Relaxed structures from a DFT study of Pb on Hf's site in HfO2 (P21/c)

They can include metastable forms and reference structures, such as a clean host or a free molecule. Learned potentials proposed many of the starting structures, and made any amorphous part.

A periodic cell (Hf47O96Pb, charge -2), relaxed in DD-r2SCAN (22% exact exchange):
144
Lattice="-4.2408 10.328 -5.2028 4.2408 10.328 5.2028 11.0645 -5.164 -5.2028" pbc="T T T"
Hf 7.707 7.542 -8.899
O 6.131 6.499 -7.941
O 6.625 9.1 -7.705
O 6.43 4.09 -7.603
O 3.335 6.897 -6.984
O 8.436 6.896 -6.999
O 8.499 1.714 -6.756
Hf 5.057 2.788 -6.717
Hf -0.046 7.961 -6.708
Hf 5.067 7.958 -6.735
Hf 7.26 0.229 -6.266
Hf 2.176 5.377 -6.27
Hf 7.261 5.403 -6.277
Hf 2.184 10.542 -6.284
Hf 7.281 10.533 -6.279
O 8.997 -0.874 -6.002
O 3.878 4.311 -5.991
O 9.002 4.339 -6.033
O 8.956 9.421 -6.003
O -1.199 9.487 -6.016
O 3.913 9.498 -6.037
O 10.694 11.527 -5.485
O 10.81 -3.772 -5.307
O 10.851 1.317 -5.277
O 0.61 6.5 -5.298
O 5.705 6.502 -5.313
O 10.818 6.477 -5.309
O 0.636 11.685 -5.306
O 5.705 11.657 -5.315
O 5.699 1.353 -5.241
O 6.197 3.839 -5.059
O 1.12 9.009 -5.106
O 6.194 8.991 -5.098
O 2.904 6.021 -4.378
O 8.007 6.024 -4.365
O -2.209 11.145 -4.37
O 2.901 11.158 -4.375
O 7.996 11.168 -4.384
O 7.962 0.792 -4.303
Hf 9.724 -0.21 -4.117
Hf 4.63 4.955 -4.121
Hf 9.73 4.954 -4.129
Hf 4.635 10.111 -4.127
Hf 9.766 10.147 -4.117
Hf -0.424 10.15 -4.12
Hf 9.694 15.293 -4.13
Hf 6.84 2.371 -3.672
Hf 11.945 2.36 -3.678
Hf 1.731 7.549 -3.662
Hf 11.959 7.526 -3.682
Hf 6.862 7.551 -3.679
Hf 1.76 12.706 -3.679
Hf 6.847 12.696 -3.688
Pb 12.026 12.781 -3.713
O 3.499 13.732 -3.452
O 8.566 -1.739 -3.415
O 3.482 3.43 -3.411
O 8.574 3.421 -3.432
O -1.294 8.573 -3.371
O 3.504 8.572 -3.436
O 8.583 8.613 -3.405
O 8.549 13.745 -3.424
O -1.62 13.767 -3.417
O 5.273 1.248 -2.681
O 10.357 1.26 -2.709
O 0.209 6.384 -2.682
O 5.303 6.417 -2.718
O 10.372 6.414 -2.714
O 0.189 11.587 -2.7
O 5.275 11.563 -2.72
O 5.276 16.747 -2.7
O 10.201 11.453 -2.55
O 5.772 -1.247 -2.489
O 0.686 3.89 -2.479
O 5.769 3.918 -2.48
O 10.851 3.914 -2.504
O 10.923 9.041 -2.497
O 5.785 9.082 -2.499
O 0.674 14.229 -2.496
O 5.773 14.25 -2.5
O 0.849 9.096 -2.444
O 12.656 1.713 -1.809
O 2.485 1.755 -1.77
O 7.56 1.766 -1.752
O 2.506 6.883 -1.784
O 7.58 6.919 -1.773
O 12.685 6.87 -1.784
O 2.496 12.058 -1.79
O 7.521 12.097 -1.759
O 2.47 17.235 -1.767
Hf -0.903 2.799 -1.516
Hf 4.211 2.8 -1.513
Hf 9.304 2.793 -1.521
Hf -0.874 7.957 -1.478
Hf 4.217 7.953 -1.531
Hf 9.319 7.977 -1.527
Hf -0.904 13.119 -1.511
Hf 4.235 13.106 -1.529
Hf 1.298 0.208 -1.092
Hf 1.325 5.369 -1.075
Hf 6.428 5.383 -1.088
Hf 11.491 5.373 -1.088
Hf 1.345 10.543 -1.074
Hf 6.425 10.538 -1.08
Hf 1.326 15.682 -1.081
O 3.102 14.621 -0.886
O 13.103 4.237 -0.801
O 3.06 4.319 -0.813
O 8.157 4.338 -0.836
O 3.083 9.48 -0.811
O 8.15 9.49 -0.807
O 4.868 6.496 -0.13
O 9.931 6.506 -0.102
O 4.859 11.65 -0.103
O 0.075 19.511 -0.098
O 5.357 3.844 0.114
O 10.414 3.828 0.109
O 0.254 3.858 0.113
O 0.236 8.994 0.119
O 5.365 8.987 0.09
O 10.431 8.998 0.112
O 0.23 14.118 0.096
O 5.371 14.141 0.104
O 2.077 6.029 0.812
O 7.148 6 0.824
O 12.22 6.027 0.813
O 2.059 11.156 0.827
O 7.144 11.165 0.837
O 2.059 16.103 0.784
Hf 3.789 4.957 1.083
Hf 8.877 4.956 1.084
Hf 3.794 10.105 1.079
Hf 8.88 10.124 1.095
Hf 3.789 15.253 1.068
Hf 5.993 7.537 1.512
Hf 11.075 7.543 1.526
Hf 5.994 12.696 1.534
O 2.605 8.603 1.785
O 7.731 8.586 1.791
O 2.664 13.681 1.764
O 4.446 6.423 2.438
O 4.435 11.559 2.499
O 4.937 9.063 2.654
Hf 3.329 7.956 3.668

A periodic cell (Hf47O96Pb), relaxed in r2SCAN:
144
Lattice="-4.2421 10.3633 -5.2226 4.2421 10.3633 5.2226 11.0983 -5.1817 -5.2226" pbc="T T T"
Hf 7.744 7.553 -8.923
O 6.165 6.452 -7.947
O 6.632 3.972 -7.707
O 6.666 9.108 -7.722
O 3.364 6.915 -7.014
O 8.481 6.912 -7.018
O 8.511 1.722 -6.948
Hf 5.081 2.809 -6.735
Hf -0.024 7.989 -6.742
Hf 5.093 7.987 -6.746
Hf 7.307 0.206 -6.296
Hf 2.193 5.402 -6.307
Hf 7.314 5.408 -6.299
Hf 2.202 10.58 -6.313
Hf 7.304 10.576 -6.307
O 9.035 -0.869 -6.03
O 3.919 4.33 -6.035
O 9.04 4.324 -6.036
O -1.194 9.504 -6.035
O 3.926 9.51 -6.042
O 9.027 9.495 -6.04
O 10.817 11.664 -5.391
O 10.85 -3.847 -5.335
O 5.733 1.336 -5.327
O 10.857 1.329 -5.32
O 0.622 6.519 -5.329
O 5.737 6.519 -5.331
O 10.851 6.51 -5.335
O 0.63 11.705 -5.338
O 5.733 11.699 -5.332
O 6.228 3.847 -5.105
O 1.125 9.032 -5.113
O 6.229 9.027 -5.11
O 8.035 0.841 -4.386
O 2.929 6.041 -4.401
O 8.046 6.042 -4.397
O -2.183 11.215 -4.405
O 2.929 11.218 -4.403
O 8.04 11.218 -4.405
Hf 9.77 -0.224 -4.128
Hf 4.658 4.968 -4.133
Hf 9.772 4.965 -4.133
Hf 4.657 10.146 -4.134
Hf 9.773 10.142 -4.14
Hf -0.432 10.171 -4.143
Hf 9.745 15.342 -4.133
Hf 6.874 2.374 -3.699
Hf 11.985 2.366 -3.695
Hf 1.758 7.558 -3.696
Hf 6.872 7.559 -3.696
Hf 11.99 7.556 -3.699
Hf 1.768 12.742 -3.701
Hf 6.873 12.736 -3.7
Pb 12.01 12.772 -3.691
O 8.597 -1.737 -3.424
O 3.491 3.448 -3.43
O 8.603 3.445 -3.431
O -1.522 8.636 -3.405
O 3.491 8.627 -3.43
O 8.601 8.631 -3.428
O -1.626 13.81 -3.43
O 3.493 13.812 -3.432
O 8.594 13.813 -3.425
O 5.301 1.255 -2.722
O 10.407 1.253 -2.719
O 0.194 6.43 -2.713
O 5.302 6.438 -2.723
O 10.413 6.438 -2.723
O 0.194 11.625 -2.723
O 5.3 11.617 -2.723
O 10.38 11.604 -2.696
O 5.297 16.802 -2.72
O 5.794 -1.255 -2.498
O 0.688 3.92 -2.496
O 5.798 3.929 -2.5
O 10.907 3.926 -2.5
O 0.71 9.114 -2.487
O 5.797 9.108 -2.5
O 10.913 9.107 -2.5
O 0.682 14.284 -2.507
O 5.797 14.293 -2.499
O 2.502 1.733 -1.794
O 7.605 1.741 -1.788
O 12.713 1.728 -1.799
O 2.496 6.915 -1.79
O 7.608 6.919 -1.792
O 12.721 6.912 -1.793
O 2.501 12.1 -1.795
O 7.599 12.101 -1.787
O 2.491 17.28 -1.794
Hf -0.892 2.804 -1.523
Hf 4.23 2.81 -1.528
Hf 9.335 2.807 -1.522
Hf -0.853 7.993 -1.489
Hf 4.223 7.988 -1.523
Hf 9.335 7.992 -1.525
Hf -0.891 13.168 -1.524
Hf 4.23 13.171 -1.523
Hf 1.328 0.221 -1.094
Hf 1.329 5.392 -1.086
Hf 6.44 5.4 -1.088
Hf 11.543 5.4 -1.092
Hf 1.335 10.588 -1.086
Hf 6.436 10.578 -1.087
Hf 1.324 15.753 -1.106
O 3.056 4.322 -0.821
O 8.169 4.328 -0.819
O 13.268 4.325 -0.821
O 3.06 9.51 -0.817
O 8.165 9.507 -0.816
O 3.062 14.684 -0.822
O 4.868 6.517 -0.117
O 9.972 6.52 -0.111
O 4.866 11.699 -0.109
O 0.249 3.843 0.113
O 5.365 3.847 0.108
O 10.473 3.846 0.111
O 0.254 9.026 0.119
O 5.363 9.027 0.111
O 10.47 9.027 0.114
O 0.242 14.195 0.104
O 5.367 14.207 0.113
O 0.209 19.412 0.08
O 2.063 6.036 0.818
O 7.173 6.038 0.818
O 12.272 6.044 0.817
O 2.063 11.22 0.82
O 7.172 11.219 0.82
O 2.058 16.333 0.795
Hf 3.788 4.962 1.083
Hf 8.903 4.967 1.087
Hf 3.79 10.145 1.088
Hf 8.898 10.148 1.091
Hf 3.799 15.32 1.092
Hf 6.003 7.556 1.521
Hf 11.107 7.56 1.529
Hf 6.005 12.736 1.525
O 2.613 8.627 1.786
O 7.73 8.631 1.798
O 2.627 13.797 1.794
O 4.431 6.436 2.482
O 4.434 11.617 2.501
O 4.923 9.109 2.718
Hf 3.338 7.984 3.684

A periodic cell (Hf47O96Pb, charge -2), relaxed in r2SCAN:
144
Lattice="-4.2421 10.3633 -5.2226 4.2421 10.3633 5.2226 11.0983 -5.1817 -5.2226" pbc="T T T"
Hf 7.739 7.562 -8.936
O 6.154 6.52 -7.973
O 6.656 9.131 -7.732
O 6.462 4.102 -7.631
O 3.355 6.921 -7.008
O 8.468 6.92 -7.024
O 8.531 1.719 -6.774
Hf 5.092 7.99 -6.759
Hf 5.08 2.801 -6.738
Hf -0.034 7.993 -6.733
Hf 7.285 0.234 -6.289
Hf 2.189 5.4 -6.296
Hf 7.287 5.427 -6.302
Hf 2.197 10.583 -6.309
Hf 7.306 10.574 -6.305
O 9.029 4.353 -6.056
O 3.931 9.53 -6.062
O 9.026 -0.878 -6.026
O 3.895 4.326 -6.017
O -1.194 9.518 -6.041
O 8.985 9.456 -6.029
O 10.725 11.57 -5.507
O 10.839 -3.785 -5.33
O 10.881 1.32 -5.3
O 5.716 1.357 -5.262
O 0.616 6.523 -5.32
O 5.723 6.525 -5.335
O 10.847 6.499 -5.331
O 0.643 11.727 -5.329
O 5.724 11.697 -5.338
O 6.222 3.851 -5.077
O 1.135 9.039 -5.124
O 6.221 9.021 -5.116
O 2.919 6.042 -4.392
O 8.034 6.044 -4.379
O -2.204 11.185 -4.387
O 2.917 11.196 -4.39
O 8.023 11.206 -4.398
O 7.989 0.794 -4.316
Hf 9.754 -0.216 -4.13
Hf 4.649 4.967 -4.135
Hf 9.761 4.966 -4.143
Hf 4.654 10.14 -4.141
Hf -0.414 10.182 -4.134
Hf 9.797 10.176 -4.13
Hf 9.723 15.343 -4.144
Hf 6.86 2.375 -3.686
Hf 11.976 2.362 -3.695
Hf 11.991 7.547 -3.699
Hf 1.739 7.571 -3.677
Hf 6.881 7.572 -3.694
Hf 1.769 12.745 -3.695
Hf 6.867 12.734 -3.704
Pb 12.048 12.821 -3.726
O 3.516 8.601 -3.452
O 3.511 13.78 -3.468
O 8.589 -1.746 -3.43
O 3.493 3.442 -3.426
O 8.597 3.433 -3.447
O -1.296 8.609 -3.381
O 8.607 8.642 -3.421
O -1.62 13.814 -3.432
O 8.574 13.791 -3.44
O 5.286 1.251 -2.693
O 10.382 1.264 -2.722
O 0.209 6.406 -2.695
O 5.316 6.438 -2.731
O 10.396 6.436 -2.727
O 0.19 11.627 -2.712
O 5.288 11.602 -2.733
O 5.289 16.803 -2.713
O 10.223 11.493 -2.562
O 5.793 -1.251 -2.496
O 0.695 3.904 -2.486
O 5.789 3.932 -2.488
O 10.883 3.929 -2.513
O 0.861 9.129 -2.454
O 5.806 9.113 -2.506
O 10.956 9.074 -2.505
O 0.683 14.278 -2.503
O 5.795 14.3 -2.508
O 12.688 1.721 -1.813
O 2.496 1.761 -1.775
O 7.583 1.772 -1.756
O 2.516 6.907 -1.788
O 7.603 6.943 -1.778
O 12.718 6.895 -1.788
O 2.507 12.099 -1.796
O 7.542 12.139 -1.763
O 2.481 17.293 -1.772
Hf -0.902 2.814 -1.52
Hf 4.224 2.815 -1.517
Hf 9.33 2.807 -1.525
Hf -0.875 7.989 -1.482
Hf 4.231 7.985 -1.535
Hf 9.344 8.009 -1.532
Hf -0.902 13.169 -1.515
Hf 4.25 13.155 -1.534
Hf 1.301 0.212 -1.098
Hf 1.328 5.392 -1.081
Hf 6.443 5.406 -1.094
Hf 11.518 5.397 -1.095
Hf 1.348 10.583 -1.081
Hf 6.439 10.579 -1.085
Hf 1.331 15.74 -1.087
O 3.108 14.67 -0.892
O 3.066 4.334 -0.818
O 13.135 4.254 -0.808
O 8.175 4.353 -0.841
O 3.09 9.513 -0.816
O 8.169 9.523 -0.813
O 4.876 6.519 -0.133
O 9.95 6.529 -0.105
O 4.866 11.69 -0.104
O 0.08 19.575 -0.093
O 10.442 3.841 0.111
O 0.259 3.871 0.116
O 5.373 3.857 0.117
O 0.239 9.024 0.12
O 5.381 9.017 0.093
O 10.459 9.028 0.114
O 0.234 14.166 0.098
O 5.388 14.188 0.106
O 2.082 6.049 0.818
O 7.166 6.02 0.829
O 12.248 6.047 0.818
O 2.063 11.193 0.832
O 7.161 11.203 0.842
O 2.066 16.157 0.785
Hf 3.797 4.969 1.089
Hf 8.898 4.968 1.09
Hf 3.802 10.135 1.085
Hf 8.9 10.154 1.101
Hf 3.798 15.301 1.073
Hf 6.003 7.557 1.515
Hf 11.095 7.564 1.531
Hf 6.004 12.735 1.539
O 2.606 8.631 1.789
O 7.744 8.615 1.795
O 2.665 13.728 1.769
O 4.449 6.444 2.445
O 4.438 11.597 2.507
O 4.948 9.093 2.668
Hf 3.331 7.987 3.683

A periodic cell (Hf47O96Pb, charge +1, net moment 1 μB), relaxed in HSEsol:
144
Lattice="-4.2175 10.3054 -5.1754 4.2175 10.3054 5.1754 11.0328 -5.1527 -5.1754" pbc="T T T"
Hf 7.708 7.502 -8.837
O 6.128 6.414 -7.867
O 6.631 9.048 -7.668
O 6.613 3.933 -7.649
O 3.348 6.881 -6.958
O 8.428 6.882 -6.95
O 8.45 1.72 -6.654
Hf 5.05 2.797 -6.671
Hf -0.03 7.938 -6.674
Hf 5.061 7.954 -6.685
Hf 7.208 0.128 -6.254
Hf 2.182 10.513 -6.251
Hf 2.174 5.373 -6.249
Hf 7.274 5.382 -6.24
Hf 7.26 10.517 -6.249
O 8.968 -0.885 -5.97
O 3.896 4.31 -5.986
O 9.002 4.315 -5.979
O -1.196 9.44 -5.958
O 3.89 9.444 -5.966
O 8.98 9.45 -5.992
O 10.793 -3.824 -5.28
O 5.712 1.318 -5.264
O 10.829 1.323 -5.26
O 0.614 6.482 -5.264
O 5.701 6.49 -5.277
O 10.794 6.477 -5.277
O 0.617 11.624 -5.276
O 5.705 11.637 -5.279
O 10.755 11.611 -5.324
O 6.179 3.839 -5.074
O 1.106 8.979 -5.064
O 6.187 8.983 -5.076
O 8.097 0.976 -4.497
O 2.904 6.008 -4.36
O 7.991 6.008 -4.359
O 2.922 11.179 -4.381
O 7.996 11.153 -4.363
O -2.183 11.121 -4.346
Hf 9.775 -0.238 -4.11
Hf 9.711 4.947 -4.092
Hf 4.619 4.953 -4.096
Hf -0.441 10.103 -4.095
Hf 4.63 10.096 -4.095
Hf 9.708 10.077 -4.117
Hf 9.684 15.266 -4.101
Hf 6.803 2.41 -3.666
Hf 11.928 2.353 -3.652
Hf 1.749 7.522 -3.657
Hf 6.818 7.519 -3.666
Hf 11.92 7.506 -3.667
Hf 1.755 12.675 -3.661
Hf 6.832 12.669 -3.665
Pb 11.912 12.729 -3.684
O 8.511 -1.645 -3.38
O 3.476 3.422 -3.4
O 8.534 3.447 -3.392
O 3.467 8.584 -3.392
O 8.541 8.574 -3.402
O -1.602 13.712 -3.41
O 3.467 13.742 -3.383
O 8.559 13.728 -3.391
O -1.549 8.543 -3.324
O 10.356 1.234 -2.695
O 5.273 1.255 -2.691
O 0.186 6.405 -2.668
O 5.265 6.399 -2.687
O 10.349 6.396 -2.687
O 10.4 11.539 -2.669
O 0.197 11.558 -2.69
O 5.276 11.56 -2.687
O 5.267 16.709 -2.682
O 5.745 -1.245 -2.476
O 0.679 3.905 -2.481
O 5.766 3.901 -2.487
O 10.835 3.896 -2.483
O 10.822 9.031 -2.496
O 0.694 9.07 -2.47
O 5.761 9.058 -2.485
O 0.678 14.211 -2.483
O 5.764 14.213 -2.48
O 7.594 1.666 -1.854
O 2.48 1.729 -1.767
O 12.634 1.73 -1.773
O 2.476 6.892 -1.766
O 7.552 6.872 -1.778
O 12.641 6.872 -1.782
O 2.484 12.045 -1.772
O 7.573 12.025 -1.774
O 2.465 17.187 -1.755
Hf -0.889 2.778 -1.519
Hf 4.198 2.786 -1.509
Hf 9.283 2.786 -1.519
Hf 4.203 7.945 -1.506
Hf 9.256 7.926 -1.516
Hf -0.88 13.09 -1.513
Hf 4.202 13.108 -1.503
Hf -0.801 7.968 -1.438
Hf 1.317 0.217 -1.083
Hf 1.339 5.363 -1.078
Hf 6.395 5.363 -1.068
Hf 11.47 5.368 -1.079
Hf 1.337 10.537 -1.071
Hf 6.396 10.518 -1.077
Hf 1.306 15.662 -1.079
O 3.053 4.31 -0.82
O 8.106 4.276 -0.801
O 13.191 4.311 -0.814
O 3.05 9.467 -0.813
O 8.125 9.458 -0.806
O 3.038 14.623 -0.792
O 4.841 6.478 -0.102
O 9.912 6.49 -0.097
O 4.843 11.638 -0.102
O 0.252 3.82 0.102
O 5.331 3.816 0.101
O 10.409 3.829 0.106
O 0.261 8.981 0.119
O 5.333 8.975 0.104
O 10.412 8.99 0.115
O 0.236 14.118 0.099
O 5.331 14.135 0.109
O 0.204 19.307 0.071
O 2.053 5.985 0.824
O 7.13 6.003 0.813
O 12.204 6.027 0.809
O 2.052 11.151 0.815
O 7.122 11.153 0.818
O 2.009 16.245 0.869
Hf 3.772 4.935 1.079
Hf 8.848 4.936 1.08
Hf 3.777 10.093 1.076
Hf 8.826 10.095 1.091
Hf 3.776 15.243 1.096
Hf 5.962 7.512 1.516
Hf 11.037 7.522 1.527
Hf 5.966 12.673 1.512
O 2.609 8.573 1.766
O 7.68 8.576 1.79
O 2.611 13.715 1.775
O 4.406 6.399 2.476
O 4.412 11.555 2.484
O 4.893 9.061 2.689
Hf 3.318 7.942 3.646

A periodic cell (Hf47O96Pb), relaxed in HSEsol:
144
Lattice="-4.2175 10.3054 -5.1754 4.2175 10.3054 5.1754 11.0328 -5.1527 -5.1754" pbc="T T T"
Hf 7.697 7.512 -8.839
O 6.131 6.412 -7.866
O 6.624 9.057 -7.66
O 6.598 3.944 -7.648
O 8.45 1.727 -6.883
O 3.336 6.888 -6.943
O 8.424 6.885 -6.947
Hf 5.054 2.791 -6.678
Hf -0.023 7.943 -6.683
Hf 5.064 7.941 -6.686
Hf 2.187 10.519 -6.254
Hf 7.264 0.205 -6.239
Hf 2.179 5.369 -6.248
Hf 7.269 5.374 -6.242
Hf 7.26 10.515 -6.248
O 8.989 -0.852 -5.984
O 3.903 4.316 -5.989
O 8.995 4.312 -5.99
O -1.178 9.463 -5.989
O 3.91 9.468 -5.995
O 8.981 9.454 -5.993
O 10.788 -3.827 -5.278
O 5.701 1.329 -5.274
O 10.794 1.323 -5.265
O 0.62 6.483 -5.273
O 5.705 6.483 -5.275
O 10.789 6.476 -5.278
O 0.628 11.64 -5.282
O 5.701 11.635 -5.276
O 10.757 11.602 -5.33
O 6.19 3.824 -5.068
O 1.115 8.98 -5.075
O 6.19 8.976 -5.072
O 2.904 5.996 -4.354
O 7.991 5.996 -4.35
O -2.177 11.14 -4.357
O 2.905 11.144 -4.356
O 7.986 11.144 -4.357
O 7.981 0.825 -4.339
Hf 9.714 -0.221 -4.093
Hf 4.632 4.941 -4.097
Hf 9.716 4.94 -4.097
Hf -0.431 10.112 -4.106
Hf 4.631 10.091 -4.098
Hf 9.717 10.089 -4.105
Hf 9.692 15.255 -4.097
Hf 6.833 2.362 -3.664
Hf 11.914 2.355 -3.66
Hf 1.746 7.518 -3.66
Hf 6.831 7.518 -3.661
Hf 11.917 7.516 -3.664
Hf 1.756 12.672 -3.666
Hf 6.831 12.666 -3.664
Pb 11.939 12.7 -3.656
O 8.554 -1.74 -3.402
O 3.477 3.417 -3.406
O 8.56 3.414 -3.408
O -1.519 8.573 -3.387
O 3.476 8.568 -3.406
O 8.557 8.571 -3.404
O -1.609 13.721 -3.407
O 3.479 13.723 -3.407
O 8.551 13.725 -3.401
O 5.272 1.247 -2.69
O 10.348 1.244 -2.686
O 0.193 6.394 -2.681
O 5.272 6.401 -2.69
O 10.354 6.401 -2.69
O 10.331 11.545 -2.673
O 0.194 11.559 -2.691
O 5.27 11.551 -2.689
O 5.268 16.707 -2.688
O 5.758 -1.247 -2.484
O 0.68 3.9 -2.482
O 5.762 3.907 -2.486
O 10.842 3.905 -2.485
O 0.698 9.064 -2.474
O 5.76 9.058 -2.484
O 10.846 9.059 -2.486
O 0.676 14.206 -2.492
O 5.761 14.213 -2.484
O 2.479 1.734 -1.77
O 7.553 1.742 -1.765
O 12.631 1.731 -1.774
O 2.473 6.888 -1.766
O 7.556 6.891 -1.768
O 12.639 6.886 -1.769
O 2.478 12.044 -1.771
O 7.55 12.043 -1.764
O 2.47 17.194 -1.771
Hf -0.885 2.786 -1.511
Hf 4.205 2.792 -1.516
Hf 9.282 2.789 -1.51
Hf -0.85 7.946 -1.48
Hf 4.199 7.942 -1.511
Hf 9.281 7.945 -1.513
Hf -0.885 13.093 -1.512
Hf 4.204 13.097 -1.511
Hf 1.32 0.217 -1.08
Hf 1.319 5.361 -1.074
Hf 6.401 5.368 -1.077
Hf 11.476 5.367 -1.079
Hf 1.325 10.526 -1.074
Hf 6.397 10.518 -1.075
Hf 1.313 15.664 -1.094
O 3.045 4.31 -0.821
O 8.128 4.315 -0.819
O 13.202 4.313 -0.82
O 3.048 9.468 -0.818
O 8.124 9.465 -0.816
O 3.048 14.616 -0.82
O 4.841 6.481 -0.107
O 9.917 6.484 -0.103
O 4.839 11.635 -0.1
O 0.245 3.82 0.104
O 5.331 3.824 0.099
O 10.41 3.823 0.103
O 0.251 8.976 0.11
O 5.328 8.976 0.102
O 10.407 8.975 0.104
O 0.239 14.117 0.096
O 5.331 14.128 0.105
O 0.214 19.292 0.081
O 2.043 5.991 0.818
O 7.124 5.993 0.818
O 12.195 5.997 0.818
O 2.043 11.147 0.82
O 7.122 11.145 0.82
O 2.034 16.243 0.799
Hf 3.767 4.936 1.071
Hf 8.851 4.941 1.076
Hf 3.768 10.091 1.077
Hf 8.847 10.093 1.078
Hf 3.774 15.239 1.08
Hf 5.967 7.515 1.509
Hf 11.042 7.519 1.516
Hf 5.968 12.667 1.513
O 2.605 8.568 1.763
O 7.692 8.572 1.773
O 2.617 13.712 1.771
O 4.407 6.399 2.468
O 4.409 11.551 2.486
O 4.892 9.058 2.688
Hf 3.322 7.936 3.65

A periodic cell (Hf47O96Pb, charge -2), relaxed in HSEsol:
144
Lattice="-4.2175 10.3054 -5.1754 4.2175 10.3054 5.1754 11.0328 -5.1527 -5.1754" pbc="T T T"
Hf 7.692 7.521 -8.852
O 6.12 6.481 -7.892
O 6.615 9.08 -7.671
O 6.421 4.079 -7.57
O 8.411 6.893 -6.952
O 3.328 6.894 -6.937
O 8.473 1.724 -6.703
Hf 5.052 2.785 -6.681
Hf -0.032 7.948 -6.672
Hf 5.062 7.944 -6.699
Hf 2.183 10.523 -6.251
Hf 7.24 0.231 -6.232
Hf 2.174 5.369 -6.237
Hf 7.242 5.394 -6.245
Hf 7.261 10.514 -6.247
O 8.978 -0.861 -5.981
O 3.877 4.312 -5.968
O 8.987 4.342 -6.017
O 8.938 9.413 -5.982
O -1.174 9.482 -5.996
O 3.915 9.489 -6.015
O 10.662 11.504 -5.451
O 10.779 -3.767 -5.273
O 0.614 6.487 -5.264
O 5.691 6.489 -5.278
O 10.786 6.466 -5.275
O 5.691 11.633 -5.282
O 0.641 11.66 -5.273
O 5.684 1.35 -5.21
O 10.818 1.314 -5.246
O 1.129 8.988 -5.085
O 6.181 8.97 -5.078
O 6.183 3.829 -5.04
O 7.968 11.132 -4.351
O 7.932 0.777 -4.269
O 2.894 5.998 -4.343
O 7.979 5.997 -4.334
O -2.198 11.105 -4.333
O 2.893 11.124 -4.343
Hf 9.697 -0.213 -4.096
Hf 4.622 4.94 -4.099
Hf 9.705 4.94 -4.109
Hf -0.41 10.122 -4.095
Hf 4.627 10.085 -4.105
Hf 9.739 10.121 -4.096
Hf 9.668 15.257 -4.109
Hf 6.819 2.363 -3.653
Hf 11.905 2.352 -3.659
Hf 6.839 7.531 -3.66
Hf 11.919 7.508 -3.663
Hf 1.758 12.675 -3.66
Hf 6.825 12.664 -3.668
Pb 11.984 12.748 -3.689
Hf 1.725 7.53 -3.643
O 8.545 -1.747 -3.407
O 3.479 3.411 -3.402
O 8.555 3.402 -3.425
O -1.267 8.523 -3.378
O 3.499 8.543 -3.427
O 8.561 8.582 -3.398
O -1.602 13.724 -3.411
O 3.498 13.692 -3.442
O 8.528 13.705 -3.415
O 5.257 1.245 -2.663
O 10.323 1.255 -2.69
O 0.211 6.366 -2.662
O 5.284 6.402 -2.698
O 10.337 6.399 -2.695
O 5.258 11.537 -2.7
O 0.192 11.563 -2.68
O 5.26 16.709 -2.681
O 5.757 -1.243 -2.481
O 0.688 3.883 -2.472
O 5.754 3.912 -2.474
O 10.818 3.908 -2.497
O 10.887 9.025 -2.49
O 5.769 9.063 -2.492
O 10.167 11.43 -2.535
O 0.677 14.2 -2.489
O 5.759 14.221 -2.492
O 0.847 9.084 -2.439
O 12.607 1.723 -1.788
O 2.491 6.882 -1.763
O 7.55 6.914 -1.756
O 12.636 6.868 -1.764
O 2.484 12.046 -1.77
O 2.472 1.765 -1.748
O 7.531 1.774 -1.734
O 7.492 12.081 -1.74
O 2.459 17.21 -1.747
Hf -0.894 2.795 -1.508
Hf 4.201 2.796 -1.505
Hf 9.276 2.79 -1.513
Hf -0.865 7.94 -1.473
Hf 4.205 7.939 -1.523
Hf 9.289 7.962 -1.52
Hf -0.896 13.094 -1.504
Hf 4.225 13.082 -1.521
Hf 1.296 0.209 -1.085
Hf 1.32 5.359 -1.069
Hf 6.404 5.374 -1.082
Hf 11.448 5.365 -1.082
Hf 1.339 10.525 -1.067
Hf 6.399 10.519 -1.074
Hf 1.32 15.651 -1.077
O 3.099 14.607 -0.892
O 13.065 4.239 -0.806
O 3.058 4.323 -0.82
O 8.134 4.34 -0.84
O 3.079 9.474 -0.818
O 8.125 9.478 -0.811
O 4.848 6.484 -0.123
O 9.893 6.494 -0.097
O 4.84 11.627 -0.096
O 0.08 19.463 -0.097
O 0.254 3.846 0.106
O 5.34 3.833 0.107
O 10.379 3.819 0.103
O 0.238 8.974 0.112
O 5.345 8.966 0.086
O 10.395 8.976 0.106
O 0.23 14.086 0.089
O 5.353 14.109 0.099
O 2.062 6.003 0.82
O 7.115 5.975 0.829
O 12.169 6.003 0.818
O 2.044 11.12 0.834
O 7.111 11.129 0.842
O 2.038 16.053 0.793
Hf 3.777 4.944 1.077
Hf 8.847 4.943 1.079
Hf 3.781 10.081 1.074
Hf 8.848 10.099 1.089
Hf 3.775 15.218 1.062
Hf 5.968 7.518 1.504
Hf 11.029 7.524 1.518
Hf 5.967 12.666 1.527
O 2.658 13.639 1.744
O 2.599 8.571 1.764
O 7.706 8.555 1.772
O 4.425 6.407 2.432
O 4.414 11.532 2.492
O 4.917 9.045 2.638
Hf 3.315 7.94 3.649
